Relaxed structures: Pnma ZrPtGe(001) on C2/c YNbO4(22-1)

2 cells of ZrPtGe(001) on 1 of YNbO4(22-1), with [100] along [1-10]; the film is strained by −2.2% and −5.0% in the plane and +3.5% along its normal. The learned potential PET-MAD placed the film on the substrate, for up to three pairs of terminations. DFT then relaxed up to 6 Å on each side of the interface, with the rest of the substrate held and the rest of the film rigid, and the same atoms of each slab alone.

The interface (12 Ge, 14 Nb, 56 O, 12 Pt, 14 Y and 12 Zr atoms), relaxed in r2SCAN+rVV10:
120
Lattice="6.4999 0 0 -0.1691 7.5968 0 0 0 46.08" pbc="T T F"
O 3.989 3.927 6.571
O 2.466 6.428 7.595
O 0.163 4.355 7.659
O 0.071 0.144 7.806
Nb 0.787 6.062 8.228
Nb 4.337 4.06 8.252
Y 4.322 0.162 8.435
Y 0.876 2.304 8.457
O 5.126 2.324 8.724
O 2.622 3.668 9.01
O 4.904 5.824 8.993
O 2.354 0.766 9.506
O 0.952 5.784 10.068
O 4.805 0.519 10.626
O 0.576 2.643 10.584
O 4.573 3.992 10.956
Nb 5.344 2.293 11.205
Y 2.246 4.196 11.239
Y 5.515 6.057 11.317
Nb 2.493 0.388 11.351
O 3.135 6.287 11.72
O 3.085 2.112 11.933
O 0.779 0.105 11.975
O 0.334 4.563 12.532
O 5.573 2.011 13.008
O 2.813 4.435 13.59
O 5.123 6.497 13.551
O 2.766 0.304 13.805
Nb 3.394 6.184 14.141
Y 0.402 0.489 14.226
Y 3.682 2.39 14.272
Nb 0.52 4.292 14.357
O 1.318 2.574 14.693
O 5.291 3.978 14.947
O 1.102 6.04 14.908
O 5.011 0.867 15.49
O 3.581 5.912 15.966
O 0.99 0.739 16.548
O 3.3 2.801 16.509
O 0.774 4.205 16.763
Nb 1.571 2.487 17.099
Y 4.91 4.389 17.184
Y 1.69 6.29 17.23
Nb 5.197 0.596 17.314
O 5.825 6.475 17.651
O 3.468 0.281 17.905
O 5.779 2.344 17.866
O 3.019 4.768 18.448
O 1.758 2.216 18.924
O 5.498 4.64 19.506
O 1.308 6.702 19.467
O 5.451 0.508 19.721
Y 3.087 0.693 20.142
Nb 6.079 6.388 20.058
Y 6.366 2.594 20.188
Nb 3.205 4.496 20.273
O 4.002 2.779 20.609
O 3.786 6.244 20.824
O 1.476 4.182 20.863
O 1.196 1.071 21.406
O 6.255 6.119 21.871
O 5.97 2.985 22.427
O 3.647 0.988 22.519
O 3.423 4.383 22.684
Nb 4.264 2.724 23.071
Y 1.04 4.596 23.091
Y 4.34 6.499 23.149
Nb 1.423 0.777 23.227
O 2.001 6.633 23.551
O 6.162 0.482 23.743
O 1.942 2.537 23.849
O 5.605 4.984 24.241
O 4.48 2.487 24.948
O 1.403 4.766 25.415
O 3.87 7.156 25.362
O 1.61 0.649 25.679
Y 5.824 0.826 25.924
Nb 2.247 6.459 26.016
Y 2.437 2.865 26.078
Nb 5.683 4.582 26.098
O 3.768 4.721 26.209
O 6.265 6.329 26.619
O 0.142 2.912 26.721
O 2.021 6.412 27.854
Ge 4.547 0.794 28.519
Ge 4.427 4.569 28.611
Zr -0.11 6.446 28.798
Zr 6.376 2.734 28.882
Zr 3.104 6.49 29.854
Zr 3.233 2.661 30.027
Ge 1.309 0.813 30.288
Ge 1.256 4.55 30.338
Pt 5.338 0.767 30.935
Pt 5.273 4.594 30.992
Pt 0.732 2.669 31.993
Pt 0.653 6.481 31.973
Ge 4.674 2.673 32.389
Ge 4.552 6.485 32.361
Zr 2.768 0.779 32.762
Zr 2.693 4.582 32.78
Zr 6.093 0.772 33.961
Zr 6.009 4.587 33.97
Ge 1.449 2.692 34.451
Ge 1.365 6.491 34.451
Pt 3.942 2.665 34.795
Pt 3.857 6.463 34.795
Pt 1.946 0.807 36.125
Pt 1.862 4.606 36.125
Ge 4.503 0.777 36.237
Ge 4.419 4.575 36.237
Zr 6.416 2.697 36.853
Zr 6.332 6.496 36.853
Zr 3.236 2.682 37.97
Zr 3.152 6.48 37.97
Pt 5.184 0.762 38.599
Pt 5.099 4.561 38.599
Ge 1.626 0.779 38.916
Ge 1.542 4.578 38.916
Pt 0.339 2.663 39.523
Pt 0.254 6.462 39.523

The slab of C2/c YNbO4(22-1) alone (14 Nb, 56 O and 14 Y atoms), relaxed in r2SCAN+rVV10:
84
Lattice="6.4999 0 0 -0.1691 7.5968 0 0 0 34.56" pbc="T T F"
O 3.989 3.927 6.646
O 0.163 4.355 7.733
O 2.466 6.428 7.669
O 0.071 0.144 7.88
Nb 4.337 4.06 8.326
Nb 0.787 6.062 8.302
Y 4.322 0.162 8.509
Y 0.876 2.304 8.531
O 5.126 2.324 8.798
O 2.622 3.668 9.085
O 4.904 5.824 9.067
O 2.354 0.766 9.581
O 0.952 5.784 10.142
O 4.805 0.519 10.7
O 0.576 2.643 10.659
O 4.573 3.992 11.03
Nb 5.344 2.293 11.279
Y 2.246 4.196 11.313
Nb 2.493 0.388 11.425
Y 5.515 6.057 11.391
O 3.135 6.287 11.794
O 0.779 0.105 12.049
O 3.085 2.112 12.007
O 0.334 4.563 12.606
O 5.573 2.011 13.082
O 5.123 6.497 13.625
O 2.813 4.435 13.664
O 2.766 0.304 13.88
Nb 3.394 6.184 14.216
Y 0.402 0.489 14.3
Y 3.682 2.39 14.346
Nb 0.52 4.292 14.431
O 1.318 2.574 14.767
O 5.291 3.978 15.021
O 1.102 6.04 14.982
O 5.011 0.867 15.564
O 3.581 5.912 16.04
O 0.99 0.739 16.622
O 3.3 2.801 16.583
O 0.774 4.205 16.837
Nb 1.571 2.487 17.174
Y 4.91 4.389 17.258
Y 1.69 6.29 17.304
Nb 5.197 0.596 17.389
O 5.825 6.475 17.725
O 5.779 2.344 17.94
O 3.468 0.281 17.979
O 3.019 4.768 18.522
O 1.758 2.216 18.998
O 1.308 6.702 19.541
O 5.498 4.64 19.58
O 5.451 0.508 19.796
Nb 6.079 6.388 20.131
Y 3.087 0.693 20.216
Y 6.366 2.594 20.262
Nb 3.205 4.496 20.347
O 4.002 2.779 20.683
O 1.476 4.182 20.937
O 3.786 6.244 20.898
O 1.196 1.071 21.48
O 6.239 6.11 21.955
O 5.998 2.963 22.512
O 3.68 0.973 22.558
O 3.46 4.391 22.759
Nb 4.28 2.701 23.138
Y 1.08 4.618 23.171
Nb 1.427 0.794 23.286
Y 4.344 6.485 23.252
O 2.02 6.683 23.524
O 6.191 0.447 23.903
O 1.971 2.567 23.864
O 5.628 4.877 24.401
O 4.417 2.329 24.982
O 1.697 4.842 25.472
O 3.969 7.014 25.48
O 1.643 0.758 25.753
Y 5.886 0.778 26.034
Y 2.438 2.916 26.061
Nb 5.799 4.612 26.242
Nb 2.245 6.604 26.225
O 0.189 2.945 26.665
O -0.057 6.319 26.784
O 4.123 4.264 26.88
O 2.585 6.715 27.906

The strained slab of Pnma ZrPtGe(001) alone (12 Ge, 12 Pt and 12 Zr atoms), relaxed in r2SCAN+rVV10:
36
Lattice="6.4999 0 0 -0.1691 7.5968 0 0 0 25.6" pbc="T T F"
Ge 4.522 0.749 7.289
Ge 4.438 4.548 7.289
Zr 6.289 2.667 7.861
Zr 6.204 6.465 7.861
Zr 3.223 2.652 8.819
Zr 3.139 6.45 8.819
Ge 1.34 0.764 9.106
Ge 1.255 4.563 9.106
Pt 5.308 0.766 9.802
Pt 5.223 4.565 9.802
Pt 0.68 2.662 10.798
Pt 0.595 6.46 10.798
Ge 4.614 2.663 11.235
Ge 4.529 6.461 11.235
Zr 2.729 0.762 11.593
Zr 2.644 4.561 11.592
Zr 6.053 0.763 12.802
Zr 5.968 4.561 12.802
Ge 1.404 2.675 13.287
Ge 1.319 6.473 13.287
Pt 3.896 2.647 13.631
Pt 3.812 6.446 13.631
Pt 1.901 0.79 14.961
Pt 1.816 4.588 14.961
Ge 4.458 0.76 15.073
Ge 4.373 4.558 15.073
Zr 6.371 2.68 15.69
Zr 6.286 6.478 15.69
Zr 3.191 2.664 16.806
Zr 3.106 6.463 16.806
Pt 5.138 0.745 17.435
Pt 5.054 4.543 17.435
Ge 1.581 0.762 17.752
Ge 1.496 4.56 17.752
Pt 0.293 2.646 18.359
Pt 0.209 6.444 18.359

The interface (12 Ge, 14 Nb, 56 O, 12 Pt, 14 Y and 12 Zr atoms), relaxed in r2SCAN+rVV10:
120
Lattice="6.4999 0 0 -0.1691 7.5968 0 0 0 46.08" pbc="T T F"
O 3.989 3.927 6.7
O 2.466 6.428 7.724
O 0.163 4.355 7.787
O 0.071 0.144 7.934
Nb 4.337 4.06 8.38
Nb 0.787 6.062 8.356
Y 4.322 0.162 8.563
Y 0.876 2.304 8.586
O 5.126 2.324 8.852
O 2.622 3.668 9.139
O 4.904 5.824 9.121
O 2.354 0.766 9.635
O 0.952 5.784 10.196
O 0.576 2.643 10.713
O 4.805 0.519 10.754
O 4.573 3.992 11.085
Nb 5.344 2.293 11.334
Y 2.246 4.196 11.367
Y 5.515 6.057 11.446
Nb 2.493 0.388 11.48
O 3.135 6.287 11.848
O 0.779 0.105 12.103
O 3.085 2.112 12.062
O 0.334 4.563 12.66
O 5.573 2.011 13.136
O 2.813 4.435 13.718
O 5.123 6.497 13.679
O 2.766 0.304 13.934
Nb 3.394 6.184 14.27
Y 0.402 0.489 14.354
Y 3.682 2.39 14.4
Nb 0.52 4.292 14.485
O 1.318 2.574 14.821
O 1.102 6.04 15.037
O 5.291 3.978 15.075
O 5.011 0.867 15.618
O 3.581 5.912 16.094
O 3.3 2.801 16.637
O 0.99 0.739 16.676
O 0.774 4.205 16.892
Nb 1.571 2.487 17.228
Y 4.91 4.389 17.312
Nb 5.197 0.596 17.443
Y 1.69 6.29 17.358
O 5.825 6.475 17.779
O 3.468 0.281 18.033
O 5.779 2.344 17.995
O 3.019 4.768 18.576
O 1.758 2.216 19.052
O 5.498 4.64 19.634
O 1.308 6.702 19.595
O 5.451 0.508 19.85
Nb 6.079 6.388 20.186
Y 3.087 0.693 20.27
Y 6.366 2.594 20.316
Nb 3.205 4.496 20.401
O 4.002 2.779 20.737
O 1.476 4.182 20.991
O 3.786 6.244 20.953
O 1.196 1.071 21.535
O 6.266 6.119 22.007
O 3.665 0.955 22.611
O 5.971 3 22.569
O 3.462 4.397 22.832
Nb 4.256 2.688 23.19
Y 1.069 4.596 23.228
Y 4.383 6.49 23.276
Nb 1.39 0.8 23.357
O 2.017 6.662 23.686
O 6.148 0.493 23.92
O 1.951 2.559 23.9
O 5.695 5.005 24.495
O 4.432 2.381 25.034
O 1.586 4.826 25.536
O 3.982 7.06 25.505
O 1.6 0.721 25.672
Nb 2.257 6.593 26.013
Y 5.83 0.864 26.163
Y 2.479 2.881 26.204
Nb 5.817 4.682 26.354
O 4.029 4.514 26.655
O 0.113 2.945 26.882
O -0.067 6.431 26.915
O 2.304 6.657 27.842
Pt 2.724 1.353 28.768
Pt 2.577 4.443 29.009
Ge 5.139 0.771 29.117
Zr 0.426 2.806 29.116
Zr 0.562 6.576 29.103
Ge 5.075 4.741 29.272
Zr 3.858 2.763 30.773
Zr 3.781 6.59 30.792
Ge 1.928 0.821 31.129
Ge 1.82 4.676 31.273
Pt 6.004 0.891 31.515
Pt 5.905 4.679 31.64
Pt 1.405 2.726 32.756
Pt 1.288 6.577 32.785
Ge 5.374 2.753 33.143
Ge 5.275 6.604 33.143
Zr 3.479 0.876 33.562
Zr 3.412 4.679 33.583
Zr 0.25 0.873 34.746
Zr 0.166 4.671 34.746
Ge 2.078 2.78 35.206
Ge 1.993 6.579 35.206
Pt 4.588 2.771 35.594
Pt 4.503 6.569 35.594
Pt 2.707 0.889 36.761
Pt 2.623 4.688 36.761
Ge 5.228 0.878 37.055
Ge 5.144 4.676 37.055
Zr 0.672 2.777 37.685
Zr 0.587 6.575 37.685
Zr 3.845 2.783 38.714
Zr 3.761 6.581 38.714
Ge 2.038 0.864 39.395
Pt 6.014 0.889 39.388
Ge 1.953 4.663 39.395
Pt 5.929 4.688 39.388

The strained slab of Pnma ZrPtGe(001) alone (12 Ge, 12 Pt and 12 Zr atoms), relaxed in r2SCAN+rVV10:
36
Lattice="6.4999 0 0 -0.1691 7.5968 0 0 0 24" pbc="T T F"
Pt 2.75 0.887 6.795
Ge 5.296 0.866 6.798
Pt 2.666 4.684 6.795
Ge 5.212 4.665 6.798
Zr 0.634 2.791 7.48
Zr 0.55 6.59 7.48
Zr 3.929 2.776 8.518
Zr 3.845 6.574 8.518
Ge 1.998 0.891 9.134
Ge 1.913 4.69 9.134
Pt 5.956 0.899 9.399
Pt 5.872 4.698 9.399
Pt 1.321 2.785 10.564
Pt 1.236 6.583 10.564
Ge 5.31 2.794 10.971
Ge 5.226 6.593 10.971
Zr 3.476 0.888 11.437
Zr 3.392 4.686 11.437
Zr 0.231 0.886 12.569
Zr 0.147 4.685 12.569
Ge 2.059 2.794 13.029
Ge 1.974 6.592 13.029
Pt 4.569 2.784 13.417
Pt 4.485 6.583 13.417
Pt 2.688 0.903 14.584
Pt 2.604 4.701 14.584
Ge 5.21 0.892 14.878
Ge 5.125 4.69 14.878
Zr 0.653 2.79 15.508
Zr 0.568 6.589 15.508
Zr 3.826 2.797 16.537
Zr 3.742 6.595 16.537
Ge 2.019 0.878 17.218
Pt 5.995 0.903 17.211
Ge 1.934 4.676 17.218
Pt 5.91 4.702 17.211

The interface (12 Ge, 14 Nb, 56 O, 12 Pt, 14 Y and 12 Zr atoms), relaxed in r2SCAN+rVV10:
120
Lattice="6.4999 0 0 -0.1691 7.5968 0 0 0 48" pbc="T T F"
O 3.989 3.927 7.436
O 0.163 4.355 8.524
O 2.466 6.428 8.46
O 0.071 0.144 8.671
Nb 4.337 4.06 9.117
Nb 0.787 6.062 9.093
Y 4.322 0.162 9.3
Y 0.876 2.304 9.322
O 5.126 2.324 9.589
O 2.622 3.668 9.875
O 4.904 5.824 9.858
O 2.354 0.766 10.371
O 0.952 5.784 10.932
O 0.576 2.643 11.449
O 4.805 0.519 11.491
O 4.573 3.992 11.821
Nb 5.344 2.293 12.07
Y 2.246 4.196 12.104
Nb 2.493 0.388 12.216
Y 5.515 6.057 12.182
O 3.135 6.287 12.585
O 0.779 0.105 12.84
O 3.085 2.112 12.798
O 0.334 4.563 13.397
O 5.573 2.011 13.873
O 5.123 6.497 14.416
O 2.813 4.435 14.455
O 2.766 0.304 14.671
Nb 3.394 6.184 15.006
Y 0.402 0.489 15.091
Y 3.682 2.39 15.137
Nb 0.52 4.292 15.222
O 1.318 2.574 15.558
O 5.291 3.978 15.812
O 1.102 6.04 15.773
O 5.011 0.867 16.355
O 3.581 5.912 16.831
O 0.99 0.739 17.413
O 3.3 2.801 17.374
O 0.774 4.205 17.628
Nb 1.571 2.487 17.965
Y 4.91 4.389 18.049
Y 1.69 6.29 18.095
Nb 5.197 0.596 18.18
O 5.825 6.475 18.516
O 5.779 2.344 18.731
O 3.468 0.281 18.77
O 3.019 4.768 19.313
O 1.758 2.216 19.789
O 1.308 6.702 20.332
O 5.498 4.64 20.371
O 5.451 0.508 20.586
Nb 6.079 6.388 20.922
Y 3.087 0.693 21.007
Y 6.366 2.594 21.053
Nb 3.205 4.496 21.137
O 4.002 2.779 21.474
O 1.476 4.182 21.728
O 3.786 6.244 21.689
O 1.196 1.071 22.271
O 6.265 6.123 22.746
O 3.678 0.96 23.339
O 5.984 2.963 23.309
O 3.46 4.396 23.546
Nb 4.26 2.69 23.935
Y 1.093 4.589 23.954
Y 4.372 6.5 24.008
Nb 1.394 0.815 24.092
O 2.011 6.686 24.429
O 1.97 2.555 24.649
O 6.175 0.476 24.704
O 5.648 4.909 25.16
O 4.377 2.337 25.774
O 1.734 4.807 26.22
O 4.008 6.981 26.232
O 1.671 0.747 26.525
Nb 2.254 6.582 26.792
Y 5.839 0.812 26.93
Y 2.486 2.868 26.963
Nb 5.799 4.651 26.992
O 0.164 2.921 27.155
O 0.04 6.364 27.428
O 4.108 4.371 27.605
O 2.633 6.581 28.559
Pt 0.441 2.915 29.38
Pt 5.701 6.681 29.717
Pt 4.712 1.49 30.067
Pt 4.692 4.252 30.186
Ge 1.029 0.759 30.28
Ge 0.903 5.007 30.43
Zr 3.023 6.701 30.557
Zr 2.604 2.831 31.085
Zr 5.988 2.868 32.152
Zr 5.928 6.688 32.289
Ge 4.097 0.951 32.626
Ge 3.993 4.8 32.614
Pt 1.544 0.969 32.928
Pt 1.46 4.795 32.957
Pt 3.474 2.869 34.146
Pt 3.401 6.673 34.193
Ge 0.974 2.873 34.551
Ge 0.902 6.677 34.62
Zr 5.609 0.969 35.031
Zr 5.524 4.767 35.031
Zr 2.331 0.97 36.191
Zr 2.246 4.769 36.191
Ge 4.186 2.872 36.59
Ge 4.101 6.67 36.59
Pt 0.252 2.88 37.056
Pt 0.167 6.678 37.056
Pt 4.892 0.979 38.028
Pt 4.807 4.777 38.028
Ge 0.965 0.975 38.71
Ge 0.881 4.774 38.71
Zr 2.811 2.872 39.037
Zr 2.727 6.67 39.037
Zr 5.867 2.877 39.929
Zr 5.782 6.675 39.929
Ge 4.142 0.963 40.59
Ge 4.058 4.761 40.59

The strained slab of Pnma ZrPtGe(001) alone (12 Ge, 12 Pt and 12 Zr atoms), relaxed in r2SCAN+rVV10:
36
Lattice="6.4999 0 0 -0.1691 7.5968 0 0 0 25.6" pbc="T T F"
Ge 2.405 0.898 6.938
Pt 0.458 2.275 7.678
Pt 0.306 7.085 7.669
Ge 0.831 4.687 8.041
Pt 4.574 0.927 8.224
Pt 4.856 4.749 8.43
Zr 2.775 2.864 9.08
Zr 2.686 6.545 9.076
Zr 6.1 2.746 10.187
Zr 6.008 6.707 10.194
Ge 4.152 0.911 10.716
Ge 4.096 4.711 10.774
Pt 1.478 4.729 10.91
Pt 1.658 0.925 11.071
Pt 3.566 2.791 12.233
Pt 3.466 6.613 12.229
Ge 1.044 2.838 12.623
Ge 0.954 6.603 12.628
Zr 5.686 0.916 13.093
Zr 5.601 4.714 13.093
Zr 2.408 0.917 14.253
Zr 2.323 4.715 14.253
Ge 4.263 2.819 14.651
Ge 4.178 6.617 14.651
Pt 0.329 2.826 15.117
Pt 0.244 6.625 15.117
Pt 4.969 0.925 16.089
Pt 4.884 4.724 16.089
Ge 1.042 0.922 16.772
Ge 0.958 4.72 16.772
Zr 2.888 2.818 17.099
Zr 2.804 6.617 17.099
Zr 5.944 2.824 17.991
Zr 5.859 6.622 17.991
Ge 4.22 0.91 18.651
Ge 4.135 4.708 18.651
